Relaxed crystal structures

CoIn7Ga8Al16O48 (C2), relaxed in r2SCAN:
{"group": "C2", "cell": {"a": 17.142, "b": 10.081, "c": 11.08, "beta": 106.29}, "sites": [["Co", "2a", 0, 0, 0], ["In", "2b", 0, 0.4999, 0.5], ["In", "4c", 0.126, 0.2908, 0.3765], ["In", "4c", 0.126, 0.792, 0.8786], ["In", "4c", 0.2497, 0.9999, 0.7524], ["Ga", "2a", 0, 0.7049, 0], ["Ga", "2b", 0, 0.1963, 0.5], ["Ga", "4c", 0.12, 0.0903, 0.8756], ["Ga", "4c", 0.1246, 0.5942, 0.3739], ["Ga", "4c", 0.2489, 0.696, 0.7481], ["Al", "4c", 0.0422, 0.4721, 0.8265], ["Al", "4c", 0.0421, 0.9728, 0.3241], ["Al", "4c", 0.0832, 0.3153, 0.0507], ["Al", "4c", 0.084, 0.8203, 0.5505], ["Al", "4c", 0.1655, 0.8208, 0.2009], ["Al", "4c", 0.1657, 0.3177, 0.7008], ["Al", "4c", 0.21, 0.4715, 0.9247], ["Al", "4c", 0.2098, 0.9716, 0.4265], ["O", "4c", 0.0006, 0.3371, 0.1136], ["O", "4c", 0.0014, 0.8397, 0.6141], ["O", "4c", 0.0286, 0.1442, 0.3605], ["O", "4c", 0.0316, 0.6439, 0.8661], ["O", "4c", 0.0354, 0.9651, 0.8336], ["O", "4c", 0.0391, 0.4695, 0.3284], ["O", "4c", 0.0832, 0.832, 0.0475], ["O", "4c", 0.0848, 0.3223, 0.5459], ["O", "4c", 0.0871, 0.1387, 0.014], ["O", "4c", 0.0961, 0.6482, 0.513], ["O", "4c", 0.1244, 0.4545, 0.7617], ["O", "4c", 0.1268, 0.9551, 0.2667], ["O", "4c", 0.1277, 0.9552, 0.4921], ["O", "4c", 0.1289, 0.4478, 0.9904], ["O", "4c", 0.1518, 0.1469, 0.7399], ["O", "4c", 0.1528, 0.6478, 0.2342], ["O", "4c", 0.1643, 0.3185, 0.2042], ["O", "4c", 0.1644, 0.8225, 0.7064], ["O", "4c", 0.208, 0.969, 0.9214], ["O", "4c", 0.2096, 0.4684, 0.4178], ["O", "4c", 0.2233, 0.6438, 0.8902], ["O", "4c", 0.2238, 0.1445, 0.3922], ["O", "4c", 0.2466, 0.3358, 0.6336], ["O", "4c", 0.2472, 0.8366, 0.1358]]}

CoIn7Ga8Al16O48 (C2), relaxed in r2SCANh:
{"group": "C2", "cell": {"a": 17.088, "b": 10.054, "c": 11.044, "beta": 106.29}, "sites": [["Co", "2a", 0, 0, 0], ["In", "2b", 0, 0.5008, 0.5], ["In", "4c", 0.126, 0.2918, 0.3765], ["In", "4c", 0.126, 0.793, 0.8785], ["In", "4c", 0.2497, 0.0008, 0.7524], ["Ga", "2a", 0, 0.7055, 0], ["Ga", "2b", 0, 0.1976, 0.5], ["Ga", "4c", 0.1201, 0.0912, 0.8761], ["Ga", "4c", 0.1246, 0.595, 0.3739], ["Ga", "4c", 0.2489, 0.6971, 0.7483], ["Al", "4c", 0.0422, 0.4729, 0.8265], ["Al", "4c", 0.0421, 0.974, 0.3241], ["Al", "4c", 0.0831, 0.3158, 0.0508], ["Al", "4c", 0.0839, 0.8212, 0.5505], ["Al", "4c", 0.1655, 0.8216, 0.2009], ["Al", "4c", 0.1658, 0.3185, 0.7009], ["Al", "4c", 0.21, 0.4724, 0.9247], ["Al", "4c", 0.2098, 0.9726, 0.4265], ["O", "4c", 0.0006, 0.3378, 0.1137], ["O", "4c", 0.0014, 0.8408, 0.6143], ["O", "4c", 0.0287, 0.1453, 0.3608], ["O", "4c", 0.0319, 0.6447, 0.8664], ["O", "4c", 0.0352, 0.9664, 0.8342], ["O", "4c", 0.0391, 0.4704, 0.3285], ["O", "4c", 0.0829, 0.8333, 0.0474], ["O", "4c", 0.0848, 0.3233, 0.5458], ["O", "4c", 0.0873, 0.139, 0.0146], ["O", "4c", 0.0959, 0.6492, 0.5127], ["O", "4c", 0.1245, 0.4555, 0.7616], ["O", "4c", 0.1269, 0.956, 0.2667], ["O", "4c", 0.1277, 0.9563, 0.4922], ["O", "4c", 0.1288, 0.4484, 0.9903], ["O", "4c", 0.152, 0.1478, 0.7405], ["O", "4c", 0.1529, 0.6487, 0.2342], ["O", "4c", 0.1644, 0.3197, 0.2044], ["O", "4c", 0.1644, 0.8236, 0.7065], ["O", "4c", 0.2079, 0.9697, 0.9214], ["O", "4c", 0.2096, 0.4693, 0.4177], ["O", "4c", 0.223, 0.6449, 0.8901], ["O", "4c", 0.2236, 0.1454, 0.3919], ["O", "4c", 0.2467, 0.3365, 0.6335], ["O", "4c", 0.2471, 0.8376, 0.1358]]}

In7Ga8Al16WO48 (C2), relaxed in r2SCAN:
{"group": "C2", "cell": {"a": 17.204, "b": 10.116, "c": 11.094, "beta": 106.71}, "sites": [["In", "2a", 0, 0, 0], ["In", "4c", 0.125, 0.7915, 0.875], ["In", "4c", 0.1257, 0.2913, 0.3746], ["In", "4c", 0.25, 0.4997, 0.2505], ["Ga", "2a", 0, 0.6975, 0], ["Ga", "2b", 0, 0.1977, 0.5], ["Ga", "4c", 0.1244, 0.094, 0.8737], ["Ga", "4c", 0.1247, 0.5942, 0.3767], ["Ga", "4c", 0.2497, 0.6968, 0.7503], ["Al", "4c", 0.041, 0.4736, 0.8245], ["Al", "4c", 0.0417, 0.9712, 0.3261], ["Al", "4c", 0.0834, 0.8167, 0.5496], ["Al", "4c", 0.084, 0.3204, 0.0494], ["Al", "4c", 0.1659, 0.3196, 0.701], ["Al", "4c", 0.166, 0.8185, 0.2002], ["Al", "4c", 0.209, 0.4716, 0.9253], ["Al", "4c", 0.2093, 0.9715, 0.4244], ["W", "2b", 0, 0.494, 0.5], ["O", "4c", 0.0019, 0.8381, 0.6139], ["O", "4c", 0.0027, 0.3409, 0.1146], ["O", "4c", 0.0284, 0.6445, 0.8611], ["O", "4c", 0.03, 0.1431, 0.3635], ["O", "4c", 0.0387, 0.4697, 0.3335], ["O", "4c", 0.0394, 0.9688, 0.8292], ["O", "4c", 0.0833, 0.3279, 0.5439], ["O", "4c", 0.0849, 0.8227, 0.0452], ["O", "4c", 0.0932, 0.6437, 0.5144], ["O", "4c", 0.0956, 0.1489, 0.0117], ["O", "4c", 0.1235, 0.9528, 0.2612], ["O", "4c", 0.124, 0.451, 0.7647], ["O", "4c", 0.1274, 0.4547, 0.9908], ["O", "4c", 0.1278, 0.9495, 0.4888], ["O", "4c", 0.1526, 0.1477, 0.7345], ["O", "4c", 0.1538, 0.6474, 0.238], ["O", "4c", 0.1652, 0.322, 0.2047], ["O", "4c", 0.1647, 0.8217, 0.7046], ["O", "4c", 0.2098, 0.4687, 0.4203], ["O", "4c", 0.2096, 0.9692, 0.9193], ["O", "4c", 0.2213, 0.6434, 0.8888], ["O", "4c", 0.2222, 0.1433, 0.3888], ["O", "4c", 0.247, 0.3382, 0.6358], ["O", "4c", 0.2473, 0.8373, 0.1348]]}

MnIn8Ga7Al16O48 (C2), relaxed in r2SCAN:
{"group": "C2", "cell": {"a": 17.2, "b": 10.09, "c": 11.128, "beta": 106.63}, "sites": [["Mn", "2a", 0, 0, 0], ["In", "2a", 0, 0.314, 0], ["In", "2b", 0, 0.8213, 0.5], ["In", "4c", 0.1249, 0.1136, 0.8744], ["In", "4c", 0.1252, 0.6128, 0.3753], ["In", "4c", 0.2491, 0.3212, 0.7485], ["Ga", "2b", 0, 0.5188, 0.5], ["Ga", "4c", 0.1251, 0.4156, 0.8762], ["Ga", "4c", 0.1255, 0.9149, 0.3759], ["Ga", "4c", 0.2496, 0.5198, 0.2493], ["Al", "4c", 0.0404, 0.7962, 0.8226], ["Al", "4c", 0.0411, 0.2935, 0.3245], ["Al", "4c", 0.0839, 0.1415, 0.549], ["Al", "4c", 0.0838, 0.6428, 0.0489], ["Al", "4c", 0.166, 0.1385, 0.1991], ["Al", "4c", 0.1659, 0.6403, 0.7008], ["Al", "4c", 0.2091, 0.2927, 0.4232], ["Al", "4c", 0.2086, 0.7947, 0.9248], ["O", "4c", 0.0024, 0.6643, 0.1136], ["O", "4c", 0.0025, 0.1615, 0.6135], ["O", "4c", 0.0271, 0.9712, 0.8528], ["O", "4c", 0.0289, 0.4654, 0.3617], ["O", "4c", 0.0401, 0.29, 0.8306], ["O", "4c", 0.0402, 0.7896, 0.331], ["O", "4c", 0.0851, 0.644, 0.5458], ["O", "4c", 0.0857, 0.1366, 0.0449], ["O", "4c", 0.0951, 0.4702, 0.0124], ["O", "4c", 0.0961, 0.9694, 0.5131], ["O", "4c", 0.1224, 0.2726, 0.2594], ["O", "4c", 0.1229, 0.7745, 0.7614], ["O", "4c", 0.1256, 0.7803, 0.9885], ["O", "4c", 0.1275, 0.2742, 0.4875], ["O", "4c", 0.1531, 0.4686, 0.7371], ["O", "4c", 0.1545, 0.9669, 0.2377], ["O", "4c", 0.1651, 0.1449, 0.7039], ["O", "4c", 0.1648, 0.6454, 0.2038], ["O", "4c", 0.2102, 0.789, 0.4217], ["O", "4c", 0.2105, 0.2904, 0.9205], ["O", "4c", 0.2209, 0.4648, 0.3869], ["O", "4c", 0.2216, 0.966, 0.8882], ["O", "4c", 0.2484, 0.1601, 0.1359], ["O", "4c", 0.2479, 0.6586, 0.6371]]}

In7Ga8Al16CrO48 (C2), relaxed in r2SCAN:
{"group": "C2", "cell": {"a": 17.134, "b": 10.075, "c": 11.069, "beta": 106.28}, "sites": [["In", "2a", 0, 0, 0], ["In", "4c", 0.1257, 0.2922, 0.3772], ["In", "4c", 0.1262, 0.7911, 0.8765], ["In", "4c", 0.2494, 0.5001, 0.2523], ["Ga", "2a", 0, 0.6968, 0], ["Ga", "2b", 0, 0.2018, 0.5], ["Ga", "4c", 0.1206, 0.592, 0.3793], ["Ga", "4c", 0.1242, 0.0944, 0.8729], ["Ga", "4c", 0.2495, 0.1958, 0.2496], ["Al", "4c", 0.042, 0.4742, 0.8236], ["Al", "4c", 0.0424, 0.9702, 0.3269], ["Al", "4c", 0.0831, 0.8122, 0.5511], ["Al", "4c", 0.084, 0.321, 0.0503], ["Al", "4c", 0.1654, 0.3207, 0.7009], ["Al", "4c", 0.1658, 0.8173, 0.2011], ["Al", "4c", 0.21, 0.4716, 0.9264], ["Al", "4c", 0.21, 0.9709, 0.425], ["Cr", "2b", 0, 0.4903, 0.5], ["O", "4c", 0.0005, 0.8347, 0.614], ["O", "4c", 0.002, 0.3414, 0.115], ["O", "4c", 0.0287, 0.645, 0.8606], ["O", "4c", 0.032, 0.1429, 0.3663], ["O", "4c", 0.034, 0.4685, 0.3363], ["O", "4c", 0.0389, 0.9692, 0.8281], ["O", "4c", 0.0819, 0.3334, 0.5464], ["O", "4c", 0.0849, 0.8224, 0.0461], ["O", "4c", 0.0897, 0.636, 0.5197], ["O", "4c", 0.0956, 0.149, 0.0118], ["O", "4c", 0.1247, 0.9544, 0.2617], ["O", "4c", 0.1268, 0.4547, 0.7665], ["O", "4c", 0.1278, 0.4559, 0.9922], ["O", "4c", 0.1286, 0.9457, 0.4902], ["O", "4c", 0.152, 0.1477, 0.7325], ["O", "4c", 0.1516, 0.6469, 0.2416], ["O", "4c", 0.1644, 0.322, 0.2061], ["O", "4c", 0.1647, 0.82, 0.7049], ["O", "4c", 0.2077, 0.4681, 0.4213], ["O", "4c", 0.2096, 0.9695, 0.9179], ["O", "4c", 0.2227, 0.1439, 0.391], ["O", "4c", 0.2237, 0.6442, 0.8913], ["O", "4c", 0.2468, 0.3364, 0.6355], ["O", "4c", 0.2468, 0.8348, 0.1335]]}

In7Ga8Al16MoO48 (C2), relaxed in r2SCAN:
{"group": "C2", "cell": {"a": 17.191, "b": 10.118, "c": 11.093, "beta": 106.63}, "sites": [["In", "2a", 0, 0, 0], ["In", "4c", 0.1253, 0.2918, 0.3743], ["In", "4c", 0.1252, 0.7917, 0.8752], ["In", "4c", 0.2498, 0.4999, 0.2505], ["Ga", "2a", 0, 0.6978, 0], ["Ga", "2b", 0, 0.198, 0.5], ["Ga", "4c", 0.1244, 0.594, 0.3771], ["Ga", "4c", 0.1246, 0.0939, 0.8739], ["Ga", "4c", 0.2497, 0.6972, 0.7499], ["Al", "4c", 0.0411, 0.4734, 0.8248], ["Al", "4c", 0.0416, 0.9715, 0.3261], ["Al", "4c", 0.0839, 0.3201, 0.0494], ["Al", "4c", 0.0835, 0.8169, 0.5498], ["Al", "4c", 0.166, 0.3195, 0.7009], ["Al", "4c", 0.166, 0.8187, 0.2005], ["Al", "4c", 0.209, 0.4718, 0.925], ["Al", "4c", 0.2092, 0.9719, 0.4245], ["Mo", "2b", 0, 0.4933, 0.5], ["O", "4c", 0.0025, 0.3402, 0.1145], ["O", "4c", 0.0018, 0.8379, 0.6139], ["O", "4c", 0.0287, 0.6445, 0.8614], ["O", "4c", 0.0298, 0.1434, 0.3632], ["O", "4c", 0.0387, 0.4695, 0.3321], ["O", "4c", 0.0396, 0.9689, 0.8292], ["O", "4c", 0.0839, 0.3268, 0.5442], ["O", "4c", 0.085, 0.8229, 0.0455], ["O", "4c", 0.094, 0.6442, 0.5154], ["O", "4c", 0.0957, 0.1485, 0.012], ["O", "4c", 0.1234, 0.9532, 0.2612], ["O", "4c", 0.1238, 0.4516, 0.7638], ["O", "4c", 0.1273, 0.4543, 0.9904], ["O", "4c", 0.1276, 0.9502, 0.489], ["O", "4c", 0.153, 0.1477, 0.7349], ["O", "4c", 0.1535, 0.6477, 0.2385], ["O", "4c", 0.1651, 0.3222, 0.2047], ["O", "4c", 0.1648, 0.8223, 0.7047], ["O", "4c", 0.2096, 0.4686, 0.4205], ["O", "4c", 0.2099, 0.9693, 0.9196], ["O", "4c", 0.2214, 0.6436, 0.8885], ["O", "4c", 0.2217, 0.1438, 0.3889], ["O", "4c", 0.2473, 0.3385, 0.636], ["O", "4c", 0.2474, 0.8374, 0.135]]}

In8Ga7Al16RuO48 (C2), relaxed in r2SCAN:
{"group": "C2", "cell": {"a": 17.2, "b": 10.089, "c": 11.15, "beta": 107.01}, "sites": [["In", "2a", 0, 0, 0], ["In", "2b", 0, 0.4927, 0.5], ["In", "4c", 0.1248, 0.2943, 0.3697], ["In", "4c", 0.1249, 0.7916, 0.8756], ["In", "4c", 0.2499, 0.0002, 0.7513], ["Ga", "2a", 0, 0.698, 0], ["Ga", "4c", 0.1247, 0.0936, 0.8759], ["Ga", "4c", 0.1263, 0.5961, 0.3776], ["Ga", "4c", 0.2482, 0.6989, 0.7484], ["Al", "4c", 0.0404, 0.473, 0.8232], ["Al", "4c", 0.0404, 0.9765, 0.3213], ["Al", "4c", 0.0832, 0.8243, 0.5485], ["Al", "4c", 0.0841, 0.3216, 0.0478], ["Al", "4c", 0.1641, 0.3154, 0.6972], ["Al", "4c", 0.167, 0.818, 0.2016], ["Al", "4c", 0.2084, 0.9739, 0.4249], ["Al", "4c", 0.2092, 0.4711, 0.922], ["Ru", "2b", 0, 0.1642, 0.5], ["O", "4c", 0.0019, 0.8445, 0.6135], ["O", "4c", 0.0038, 0.3429, 0.1136], ["O", "4c", 0.0288, 0.6449, 0.862], ["O", "4c", 0.0304, 0.153, 0.3413], ["O", "4c", 0.0401, 0.9667, 0.8322], ["O", "4c", 0.0411, 0.4718, 0.3311], ["O", "4c", 0.0819, 0.3091, 0.54], ["O", "4c", 0.0856, 0.8229, 0.0468], ["O", "4c", 0.0955, 0.149, 0.0123], ["O", "4c", 0.0957, 0.6513, 0.5127], ["O", "4c", 0.1204, 0.4501, 0.7551], ["O", "4c", 0.124, 0.9489, 0.2647], ["O", "4c", 0.1245, 0.9657, 0.4903], ["O", "4c", 0.1275, 0.4526, 0.9844], ["O", "4c", 0.1526, 0.1445, 0.7369], ["O", "4c", 0.1545, 0.6473, 0.2382], ["O", "4c", 0.164, 0.8259, 0.7038], ["O", "4c", 0.1668, 0.3249, 0.2016], ["O", "4c", 0.2098, 0.9683, 0.9228], ["O", "4c", 0.2112, 0.4692, 0.4199], ["O", "4c", 0.2198, 0.643, 0.8853], ["O", "4c", 0.2225, 0.1445, 0.3873], ["O", "4c", 0.2456, 0.3399, 0.6333], ["O", "4c", 0.249, 0.8364, 0.1387]]}

CuIn7Ga8Al16O48 (C2), relaxed in r2SCAN:
{"group": "C2", "cell": {"a": 17.145, "b": 10.078, "c": 11.069, "beta": 106.25}, "sites": [["Cu", "2a", 0, 0, 0], ["In", "2b", 0, 0.5081, 0.5], ["In", "4c", 0.1263, 0.2993, 0.3768], ["In", "4c", 0.1256, 0.8001, 0.8773], ["In", "4c", 0.2492, 0.0083, 0.752], ["Ga", "2a", 0, 0.7112, 0], ["Ga", "2b", 0, 0.205, 0.5], ["Ga", "4c", 0.1208, 0.0995, 0.8792], ["Ga", "4c", 0.1242, 0.6025, 0.3729], ["Ga", "4c", 0.2499, 0.704, 0.7501], ["Al", "4c", 0.0422, 0.4787, 0.827], ["Al", "4c", 0.0424, 0.9827, 0.3237], ["Al", "4c", 0.083, 0.3211, 0.0509], ["Al", "4c", 0.0844, 0.8293, 0.5508], ["Al", "4c", 0.1655, 0.3254, 0.7011], ["Al", "4c", 0.166, 0.8288, 0.2011], ["Al", "4c", 0.2098, 0.4792, 0.9253], ["Al", "4c", 0.2101, 0.9798, 0.4262], ["O", "4c", 0.0003, 0.3427, 0.1138], ["O", "4c", 0.0023, 0.8505, 0.6152], ["O", "4c", 0.0291, 0.1533, 0.3608], ["O", "4c", 0.0313, 0.6512, 0.8656], ["O", "4c", 0.0349, 0.9756, 0.835], ["O", "4c", 0.0391, 0.4771, 0.3281], ["O", "4c", 0.0834, 0.8388, 0.0465], ["O", "4c", 0.0848, 0.3307, 0.5462], ["O", "4c", 0.0922, 0.145, 0.0209], ["O", "4c", 0.0952, 0.6576, 0.5112], ["O", "4c", 0.1244, 0.4626, 0.7618], ["O", "4c", 0.127, 0.9624, 0.2666], ["O", "4c", 0.1282, 0.4549, 0.9902], ["O", "4c", 0.128, 0.9638, 0.4921], ["O", "4c", 0.1515, 0.1548, 0.7412], ["O", "4c", 0.1527, 0.6559, 0.2332], ["O", "4c", 0.1646, 0.3284, 0.2048], ["O", "4c", 0.1646, 0.8299, 0.7062], ["O", "4c", 0.2081, 0.9761, 0.9211], ["O", "4c", 0.2095, 0.4776, 0.4182], ["O", "4c", 0.2226, 0.652, 0.891], ["O", "4c", 0.2237, 0.1524, 0.3911], ["O", "4c", 0.2464, 0.3433, 0.6335], ["O", "4c", 0.2474, 0.8446, 0.1357]]}
